Relaxed point defects in Th2Mo2C3 (C2/m)

Each is one defect in a periodic cell, named by the atoms that it adds and removes. Nearby atoms may have rearranged, and its site needn't be the most stable one. Unless it was free, the lattice is the bulk crystal's, which may come from another functional.

One C vacancy (C26Mo18Th18), relaxed in r2SCAN:
62
Lattice="0 -10.2859 0 -8.521 5.143 5.4219 -26.8885 0 5.6392" pbc="T T T"
C 0 -6.883 0
C 0 -3.403 0
Th -1.751 -8.564 1.035
Th -1.727 -5.143 1.009
Th -1.751 -1.722 1.035
C -3.73 -6.868 1.446
C -3.73 -3.418 1.446
C -3.74 0 1.457
Mo -4.966 -8.567 1.817
Mo -4.947 -5.143 1.81
Mo -4.966 -1.719 1.817
Mo -9.724 -5.143 3.579
Mo -9.663 -1.73 3.677
Mo -15.807 0 3.745
Mo -9.663 1.73 3.677
Mo -15.79 -6.878 3.754
Mo -15.79 -3.408 3.754
C -10.886 0 4.033
C -17.02 -8.574 4.123
C -10.887 -6.873 4.054
C -17.006 -5.143 4.11
C -10.887 -3.413 4.054
C -17.02 -1.712 4.123
Th -19.046 -6.86 4.542
Th -12.902 -5.143 4.489
Th -19.046 -3.426 4.542
Th -12.908 -1.717 4.466
Th -12.908 1.717 4.466
Th -19.033 0 4.56
C -14.639 -3.426 5.493
C -14.634 0 5.497
C -14.639 3.426 5.493
C -20.77 -8.569 5.568
C -20.776 -5.143 5.564
C -20.77 -1.717 5.568
Th -16.376 -5.143 6.501
Th -16.364 -1.717 6.519
Th -16.364 1.717 6.519
Th -22.501 -6.86 6.595
Th -22.501 -3.426 6.595
Th -22.507 0 6.572
C -18.39 -3.431 6.938
C -18.39 3.431 6.938
C -24.524 -5.143 7.028
C -24.523 -1.73 7.007
C -18.404 0 6.951
C -24.523 1.73 7.007
Mo -19.603 -5.143 7.316
Mo -19.62 -1.735 7.307
Mo -19.62 1.735 7.307
Mo -25.746 -6.873 7.384
Mo -25.746 -3.413 7.384
Mo -25.685 0 7.482
Mo -30.443 -3.424 9.244
Mo -30.443 3.424 9.244
Mo -30.462 0 9.251
C -31.669 -5.143 9.604
C -31.68 -1.725 9.615
C -31.68 1.725 9.615
Th -33.658 -3.421 10.026
Th -33.658 3.421 10.026
Th -33.682 0 10.052
